Relaxed structures from a DFT study of the reaction Cl* + H* → HCl(g) (recombinative desorption) at neighbouring atoms of two dimers in one row (Ge-Cl and Ge-H) on otherwise H-covered Ge(001)-2×1

They can include metastable forms and reference structures, such as a clean host or a free molecule. Learned potentials proposed many of the starting structures, and made any amorphous part.

A slab (ClGe112H47), relaxed in r2SCAN+rVV10 with the first 64 atoms held:
160
Lattice="16.001 0 0 0 16.001 0 0 0 25" pbc="T T F"
H 2 0.829 6
H 6 0.829 6
H 10.001 0.829 6
H 14.001 0.829 6
H 2 3.171 6
H 6 3.171 6
H 10.001 3.171 6
H 14.001 3.171 6
H 2 4.829 6
H 6 4.829 6
H 10.001 4.829 6
H 14.001 4.829 6
H 2 7.171 6
H 6 7.171 6
H 10.001 7.171 6
H 14.001 7.171 6
H 2 8.83 6
H 6 8.83 6
H 10.001 8.83 6
H 14.001 8.83 6
H 2 11.172 6
H 6 11.172 6
H 10.001 11.172 6
H 14.001 11.172 6
H 2 12.83 6
H 6 12.83 6
H 10.001 12.83 6
H 14.001 12.83 6
H 2 15.172 6
H 6 15.172 6
H 10.001 15.172 6
H 14.001 15.172 6
Ge 2 2 7
Ge 6 2 7
Ge 10.001 2 7
Ge 14.001 2 7
Ge 2 6 7
Ge 6 6 7
Ge 10.001 6 7
Ge 14.001 6 7
Ge 2 10.001 7
Ge 6 10.001 7
Ge 10.001 10.001 7
Ge 14.001 10.001 7
Ge 2 14.001 7
Ge 6 14.001 7
Ge 10.001 14.001 7
Ge 14.001 14.001 7
Ge 0 2 8.414
Ge 4 2 8.414
Ge 8.001 2 8.414
Ge 12.001 2 8.414
Ge 0 6 8.414
Ge 4 6 8.414
Ge 8.001 6 8.414
Ge 12.001 6 8.414
Ge 0 10.001 8.414
Ge 4 10.001 8.414
Ge 8.001 10.001 8.414
Ge 12.001 10.001 8.414
Ge 0 14.001 8.414
Ge 4 14.001 8.414
Ge 8.001 14.001 8.414
Ge 12.001 14.001 8.414
Ge 4.032 0 9.823
Ge 7.969 0 9.823
Ge 12.032 0 9.823
Ge 15.97 0 9.823
Ge 4.029 3.999 9.821
Ge 7.969 4.001 9.823
Ge 12.033 4 9.822
Ge 15.97 4 9.822
Ge 4.03 8 9.822
Ge 7.969 8.001 9.823
Ge 12.034 8 9.823
Ge 15.97 8.001 9.823
Ge 4.029 12.001 9.821
Ge 7.969 12.001 9.823
Ge 12.033 12 9.822
Ge 15.97 12.001 9.822
Ge 2 0 11.149
Ge 1.999 4 11.15
Ge 10.001 4 11.149
Ge 10.001 8.001 11.149
Ge 10.001 12.001 11.149
Ge 10.001 0 11.15
Ge 2 8 11.151
Ge 1.999 12 11.15
Ge 6.001 0 11.321
Ge 14.001 0 11.321
Ge 5.997 3.997 11.317
Ge 14.002 3.999 11.32
Ge 6 8.001 11.32
Ge 14.002 8.001 11.322
Ge 5.997 12.004 11.317
Ge 14.002 12.001 11.32
Ge 2 2 12.513
Ge 10.001 2 12.514
Ge 2 6 12.513
Ge 10.004 6.001 12.514
Ge 2.001 10.001 12.514
Ge 10.004 10 12.514
Ge 2 14.001 12.513
Ge 10 14 12.514
Ge 5.999 2 12.784
Ge 14.001 2 12.783
Ge 5.989 5.997 12.776
Ge 14.005 5.998 12.783
Ge 5.99 10.004 12.776
Ge 14.005 10.003 12.783
Ge 6 14.001 12.784
Ge 14.001 14 12.783
Ge 0.119 2 14.073
Ge 3.881 2 14.073
Ge 8.119 2.001 14.073
Ge 11.883 2 14.073
Ge 0.12 6.001 14.074
Ge 3.879 6 14.076
Ge 8.106 5.973 14.062
Ge 11.889 5.995 14.075
Ge 0.12 10.001 14.074
Ge 3.88 10 14.076
Ge 8.106 10.029 14.062
Ge 11.89 10.006 14.075
Ge 0.118 14.001 14.073
Ge 3.881 14 14.073
Ge 8.119 14.001 14.074
Ge 11.883 14.001 14.073
Ge 0.753 0 15.333
Ge 3.248 0 15.334
Ge 8.752 0 15.334
Ge 11.248 0 15.334
Ge 0.753 4 15.334
Ge 3.248 3.999 15.336
Ge 8.755 3.994 15.344
Ge 11.249 3.998 15.339
Ge 0.756 8 15.334
Ge 3.252 8 15.339
Ge 8.771 8.001 15.269
Ge 11.274 8.001 15.334
Ge 0.753 12.001 15.334
Ge 3.249 12.001 15.336
Ge 8.754 12.007 15.344
Ge 11.249 12.003 15.339
H 0.217 0 16.775
H 3.783 0.001 16.776
H 8.217 0 16.776
H 11.783 0.001 16.776
H 0.215 3.999 16.775
H 3.784 4 16.777
H 8.211 4.001 16.781
H 11.786 4 16.78
H 0.216 8 16.775
H 3.787 8.001 16.78
H 11.755 8.001 16.793
H 0.216 12.001 16.776
H 3.785 12.003 16.777
H 8.21 11.999 16.781
H 11.785 12.003 16.78
Cl 7.994 8 17.32

A slab (Ge112H46), relaxed in r2SCAN+rVV10 with the first 64 atoms held:
158
Lattice="16.001 0 0 0 16.001 0 0 0 25" pbc="T T F"
H 2 0.829 6
H 6 0.829 6
H 10.001 0.829 6
H 14.001 0.829 6
H 2 3.171 6
H 6 3.171 6
H 10.001 3.171 6
H 14.001 3.171 6
H 2 4.829 6
H 6 4.829 6
H 10.001 4.829 6
H 14.001 4.829 6
H 2 7.171 6
H 6 7.171 6
H 10.001 7.171 6
H 14.001 7.171 6
H 2 8.83 6
H 6 8.83 6
H 10.001 8.83 6
H 14.001 8.83 6
H 2 11.172 6
H 6 11.172 6
H 10.001 11.172 6
H 14.001 11.172 6
H 2 12.83 6
H 6 12.83 6
H 10.001 12.83 6
H 14.001 12.83 6
H 2 15.172 6
H 6 15.172 6
H 10.001 15.172 6
H 14.001 15.172 6
Ge 2 2 7
Ge 6 2 7
Ge 10.001 2 7
Ge 14.001 2 7
Ge 2 6 7
Ge 6 6 7
Ge 10.001 6 7
Ge 14.001 6 7
Ge 2 10.001 7
Ge 6 10.001 7
Ge 10.001 10.001 7
Ge 14.001 10.001 7
Ge 2 14.001 7
Ge 6 14.001 7
Ge 10.001 14.001 7
Ge 14.001 14.001 7
Ge 0 2 8.414
Ge 4 2 8.414
Ge 8.001 2 8.414
Ge 12.001 2 8.414
Ge 0 6 8.414
Ge 4 6 8.414
Ge 8.001 6 8.414
Ge 12.001 6 8.414
Ge 0 10.001 8.414
Ge 4 10.001 8.414
Ge 8.001 10.001 8.414
Ge 12.001 10.001 8.414
Ge 0 14.001 8.414
Ge 4 14.001 8.414
Ge 8.001 14.001 8.414
Ge 12.001 14.001 8.414
Ge 4.038 -0.001 9.825
Ge 7.971 0 9.825
Ge 12.03 -0.001 9.825
Ge 15.97 0 9.822
Ge 4.026 3.999 9.815
Ge 7.966 4 9.818
Ge 12.038 4.002 9.82
Ge 15.972 3.999 9.818
Ge 4.033 8.003 9.821
Ge 7.971 8.003 9.823
Ge 12.043 8.003 9.822
Ge 15.972 8.002 9.821
Ge 4.028 12.003 9.819
Ge 7.961 11.997 9.828
Ge 12.021 11.991 9.838
Ge 15.966 12.002 9.821
Ge 2.002 -0.001 11.145
Ge 2 3.999 11.147
Ge 9.999 3.979 11.139
Ge 2.002 8.004 11.148
Ge 10.008 8.007 11.146
Ge 1.997 12.006 11.144
Ge 9.978 11.995 11.177
Ge 10 15.981 11.154
Ge 5.992 3.989 11.305
Ge 14.008 3.995 11.316
Ge 6.003 8.015 11.318
Ge 14.008 8.009 11.324
Ge 5.988 12.022 11.319
Ge 14.003 12.009 11.322
Ge 6.007 15.991 11.328
Ge 14.002 15.996 11.32
Ge 2.002 1.998 12.509
Ge 10.002 1.988 12.509
Ge 2.003 6.001 12.506
Ge 10.032 5.998 12.487
Ge 2.003 10.007 12.506
Ge 2.004 14.003 12.512
Ge 9.986 13.993 12.541
Ge 10.03 9.969 12.572
Ge 5.975 5.997 12.745
Ge 6.003 2 12.778
Ge 14.003 1.997 12.78
Ge 14.023 5.998 12.769
Ge 5.999 10.02 12.776
Ge 14.014 10.014 12.784
Ge 6.041 14.005 12.81
Ge 13.989 14.003 12.792
Ge 8.088 5.972 14.025
Ge 0.121 1.998 14.069
Ge 3.885 1.997 14.067
Ge 8.12 1.997 14.068
Ge 11.886 1.988 14.067
Ge 0.129 6.003 14.071
Ge 3.881 5.999 14.067
Ge 11.913 5.989 14.057
Ge 0.129 10.008 14.071
Ge 3.884 10.014 14.063
Ge 11.929 10.079 14.118
Ge 8.065 10.253 14.139
Ge 8.142 13.904 14.139
Ge 0.117 14.002 14.066
Ge 3.896 14.003 14.06
Ge 11.875 13.976 14.088
Ge 8.838 8.102 14.919
Ge 0.757 3.999 15.328
Ge 3.252 3.998 15.327
Ge 8.778 4.004 15.32
Ge 11.27 3.999 15.322
Ge 0.766 8.006 15.328
Ge 3.263 8.008 15.32
Ge 11.317 8.02 15.278
Ge 0.759 12.008 15.332
Ge 3.254 12.011 15.33
Ge 0.757 15.999 15.329
Ge 3.252 15.997 15.327
Ge 8.737 15.981 15.315
Ge 11.237 15.993 15.326
Ge 11.158 12.029 15.4
Ge 8.61 12.061 15.794
H 0.221 0.002 16.771
H 3.787 0.003 16.769
H 8.23 0.032 16.768
H 11.778 0.015 16.767
H 0.223 4.002 16.771
H 3.789 4.005 16.769
H 11.79 4.015 16.77
H 8.221 4.052 16.753
H 0.235 8.001 16.772
H 3.814 8.004 16.757
H 11.619 7.961 16.785
H 0.222 12.002 16.773
H 3.793 12.002 16.77
H 11.904 12.024 16.752

A slab (Ge112H46), relaxed in r2SCAN+rVV10 with the first 64 atoms held:
158
Lattice="16.001 0 0 0 16.001 0 0 0 25" pbc="T T F"
H 2 0.829 6
H 6 0.829 6
H 10.001 0.829 6
H 14.001 0.829 6
H 2 3.171 6
H 6 3.171 6
H 10.001 3.171 6
H 14.001 3.171 6
H 2 4.829 6
H 6 4.829 6
H 10.001 4.829 6
H 14.001 4.829 6
H 2 7.171 6
H 6 7.171 6
H 10.001 7.171 6
H 14.001 7.171 6
H 2 8.83 6
H 6 8.83 6
H 10.001 8.83 6
H 14.001 8.83 6
H 2 11.172 6
H 6 11.172 6
H 10.001 11.172 6
H 14.001 11.172 6
H 2 12.83 6
H 6 12.83 6
H 10.001 12.83 6
H 14.001 12.83 6
H 2 15.172 6
H 6 15.172 6
H 10.001 15.172 6
H 14.001 15.172 6
Ge 2 2 7
Ge 6 2 7
Ge 10.001 2 7
Ge 14.001 2 7
Ge 2 6 7
Ge 6 6 7
Ge 10.001 6 7
Ge 14.001 6 7
Ge 2 10.001 7
Ge 6 10.001 7
Ge 10.001 10.001 7
Ge 14.001 10.001 7
Ge 2 14.001 7
Ge 6 14.001 7
Ge 10.001 14.001 7
Ge 14.001 14.001 7
Ge 0 2 8.414
Ge 4 2 8.414
Ge 8.001 2 8.414
Ge 12.001 2 8.414
Ge 0 6 8.414
Ge 4 6 8.414
Ge 8.001 6 8.414
Ge 12.001 6 8.414
Ge 0 10.001 8.414
Ge 4 10.001 8.414
Ge 8.001 10.001 8.414
Ge 12.001 10.001 8.414
Ge 0 14.001 8.414
Ge 4 14.001 8.414
Ge 8.001 14.001 8.414
Ge 12.001 14.001 8.414
Ge 4.025 0.001 9.816
Ge 7.964 0 9.818
Ge 15.973 0.001 9.819
Ge 4.037 4 9.825
Ge 7.97 4 9.825
Ge 12.031 4.001 9.826
Ge 15.97 4 9.822
Ge 4.027 7.998 9.819
Ge 7.959 8.004 9.828
Ge 12.022 8.01 9.838
Ge 15.967 7.999 9.821
Ge 4.034 11.998 9.821
Ge 7.971 11.999 9.823
Ge 12.047 11.998 9.819
Ge 15.975 12 9.821
Ge 12.038 15.999 9.821
Ge 2 0.002 11.149
Ge 9.998 0.024 11.138
Ge 2.002 4.001 11.147
Ge 1.998 7.995 11.146
Ge 2.004 11.997 11.149
Ge 10.011 11.995 11.141
Ge 10 4.02 11.153
Ge 9.978 8.001 11.176
Ge 5.991 0.012 11.306
Ge 14.009 0.006 11.316
Ge 6.006 4.009 11.328
Ge 14.003 4.004 11.32
Ge 5.987 7.978 11.32
Ge 14.004 7.99 11.321
Ge 6.004 11.985 11.319
Ge 14.011 11.992 11.323
Ge 2.002 2.002 12.511
Ge 10.002 2.013 12.511
Ge 2.004 5.998 12.514
Ge 9.987 6.006 12.542
Ge 2.004 9.994 12.508
Ge 2.004 14 12.508
Ge 10.037 14.003 12.483
Ge 10.035 10.031 12.564
Ge 5.974 14.004 12.747
Ge 6.002 2 12.779
Ge 14.005 2.003 12.781
Ge 6.039 5.995 12.81
Ge 13.99 5.997 12.792
Ge 5.998 9.981 12.778
Ge 14.018 9.987 12.783
Ge 14.026 14.003 12.767
Ge 8.092 14.029 14.021
Ge 0.121 2.002 14.071
Ge 3.885 2.002 14.069
Ge 8.12 2.004 14.069
Ge 11.887 2.013 14.068
Ge 0.118 5.999 14.069
Ge 3.896 5.997 14.063
Ge 11.876 6.023 14.087
Ge 8.141 6.093 14.137
Ge 8.069 9.745 14.135
Ge 11.932 9.92 14.114
Ge 0.129 9.992 14.072
Ge 3.884 9.988 14.066
Ge 0.13 14 14.072
Ge 3.882 14.001 14.071
Ge 11.916 14.013 14.055
Ge 8.845 11.897 14.91
Ge 0.757 0.001 15.331
Ge 3.252 0.003 15.33
Ge 11.271 0.001 15.322
Ge 0.757 4.002 15.332
Ge 3.252 4.004 15.33
Ge 8.738 4.019 15.317
Ge 11.237 4.008 15.328
Ge 0.76 7.993 15.335
Ge 3.254 7.99 15.332
Ge 0.763 11.995 15.328
Ge 3.259 11.993 15.324
Ge 11.322 11.98 15.275
Ge 8.78 15.997 15.319
Ge 11.16 7.972 15.397
Ge 8.613 7.938 15.789
H 11.905 7.981 16.75
H 0.221 3.997 16.774
H 3.788 3.998 16.772
H 8.23 3.967 16.77
H 11.779 3.987 16.768
H 0.222 7.998 16.776
H 3.794 7.999 16.772
H 0.233 11.999 16.772
H 3.793 11.998 16.767
H 11.62 12.039 16.783
H 8.221 15.945 16.751
H 0.222 15.997 16.774
H 3.79 15.998 16.772
H 11.791 15.986 16.77
